Relaxed structures: MgHgF3

In MgHgF3, every Hg atom was replaced by Li or Au. Each began in the structure of MgHgF3, and the atoms and the lattice relaxed within its symmetry.

MgHgF3 (Pm-3m), relaxed in WC (SIESTA):
{"group": "Pm-3m", "cell": {"a": 3.983}, "sites": [["F", "3c", 0, 0.5, 0.5], ["Hg", "1a", 0, 0, 0], ["Mg", "1b", 0.5, 0.5, 0.5]]}

MgLiF3 (Pm-3m), unstable to distortion according to a learned potential, relaxed in PBEsol (Quantum ESPRESSO):
{"group": "Pm-3m", "cell": {"a": 3.866}, "sites": [["F", "3c", 0, 0.5, 0.5], ["Li", "1a", 0, 0, 0], ["Mg", "1b", 0.5, 0.5, 0.5]]}

MgLiF3 (Pm-3m), unstable to distortion according to a learned potential, relaxed in r2SCAN (VASP):
{"group": "Pm-3m", "cell": {"a": 3.844}, "sites": [["F", "3c", 0, 0.5, 0.5], ["Li", "1a", 0, 0, 0], ["Mg", "1b", 0.5, 0.5, 0.5]]}

MgLiF3 (Pm-3m), unstable to distortion according to a learned potential, relaxed in WC (SIESTA):
{"group": "Pm-3m", "cell": {"a": 3.894}, "sites": [["F", "3c", 0, 0.5, 0.5], ["Li", "1a", 0, 0, 0], ["Mg", "1b", 0.5, 0.5, 0.5]]}

MgAuF3 (Pm-3m), unstable to distortion according to a learned potential, relaxed in r2SCAN (VASP):
{"group": "Pm-3m", "cell": {"a": 3.925}, "sites": [["Au", "1a", 0, 0, 0], ["F", "3c", 0, 0.5, 0.5], ["Mg", "1b", 0.5, 0.5, 0.5]]}

MgAuF3 (Pm-3m), unstable to distortion according to a learned potential, relaxed in WC (SIESTA):
{"group": "Pm-3m", "cell": {"a": 3.94}, "sites": [["Au", "1a", 0, 0, 0], ["F", "3c", 0, 0.5, 0.5], ["Mg", "1b", 0.5, 0.5, 0.5]]}

MgAuF3 (Pm-3m), held on the lattice of MgHgF3, relaxed in PBEsol (Quantum ESPRESSO):
{"group": "Pm-3m", "cell": {"a": 3.991}, "sites": [["Au", "1a", 0, 0, 0], ["F", "3c", 0, 0.5, 0.5], ["Mg", "1b", 0.5, 0.5, 0.5]]}

MgAuF3 (Pm-3m), held on the lattice of MgHgF3, relaxed in r2SCAN (VASP):
{"group": "Pm-3m", "cell": {"a": 3.99}, "sites": [["Au", "1a", 0, 0, 0], ["F", "3c", 0, 0.5, 0.5], ["Mg", "1b", 0.5, 0.5, 0.5]]}

MgAuF3 (Pm-3m), held on the lattice of MgHgF3, relaxed in WC (SIESTA):
{"group": "Pm-3m", "cell": {"a": 3.983}, "sites": [["Au", "1a", 0, 0, 0], ["F", "3c", 0, 0.5, 0.5], ["Mg", "1b", 0.5, 0.5, 0.5]]}
